Relaxed crystal structures

Pb2Tb2O7 (Fd-3m), relaxed in r2SCAN+rVV10:
{"group": "Fd-3m", "origin": 2, "cell": {"a": 10.659}, "sites": [["Pb", "16c", 0, 0, 0], ["Tb", "16d", 0.5, 0.5, 0.5], ["O", "8b", 0.375, 0.375, 0.375], ["O", "48f", 0.3476, 0.125, 0.125]]}

Pr2Sn2O7 (Fd-3m), relaxed in r2SCAN+rVV10:
{"group": "Fd-3m", "origin": 2, "cell": {"a": 10.642}, "sites": [["Pr", "16c", 0, 0, 0], ["Sn", "16d", 0.5, 0.5, 0.5], ["O", "8a", 0.125, 0.125, 0.125], ["O", "48f", 0.4184, 0.125, 0.125]]}

In2Ge2O7 (Fd-3m), relaxed in r2SCAN+rVV10:
{"group": "Fd-3m", "origin": 2, "cell": {"a": 9.726}, "sites": [["In", "16c", 0, 0, 0], ["Ge", "16d", 0.5, 0.5, 0.5], ["O", "8a", 0.125, 0.125, 0.125], ["O", "48f", 0.421, 0.125, 0.125]]}

Tb2Ti2O7 (Fd-3m), relaxed in r2SCAN+rVV10:
{"group": "Fd-3m", "origin": 2, "cell": {"a": 10.095}, "sites": [["Tb", "16c", 0, 0, 0], ["Ti", "16d", 0.5, 0.5, 0.5], ["O", "8a", 0.125, 0.125, 0.125], ["O", "48f", 0.4207, 0.125, 0.125]]}

La2Zr2O7 (Fd-3m), relaxed in r2SCAN+rVV10:
{"group": "Fd-3m", "origin": 2, "cell": {"a": 10.785}, "sites": [["La", "16c", 0, 0, 0], ["Zr", "16d", 0.5, 0.5, 0.5], ["O", "8a", 0.125, 0.125, 0.125], ["O", "48f", 0.418, 0.125, 0.125]]}

Sc2Ge2O7 (Fd-3m), relaxed in r2SCAN+rVV10:
{"group": "Fd-3m", "origin": 2, "cell": {"a": 9.597}, "sites": [["Sc", "16c", 0, 0, 0], ["Ge", "16d", 0.5, 0.5, 0.5], ["O", "8a", 0.125, 0.125, 0.125], ["O", "48f", 0.4177, 0.125, 0.125]]}
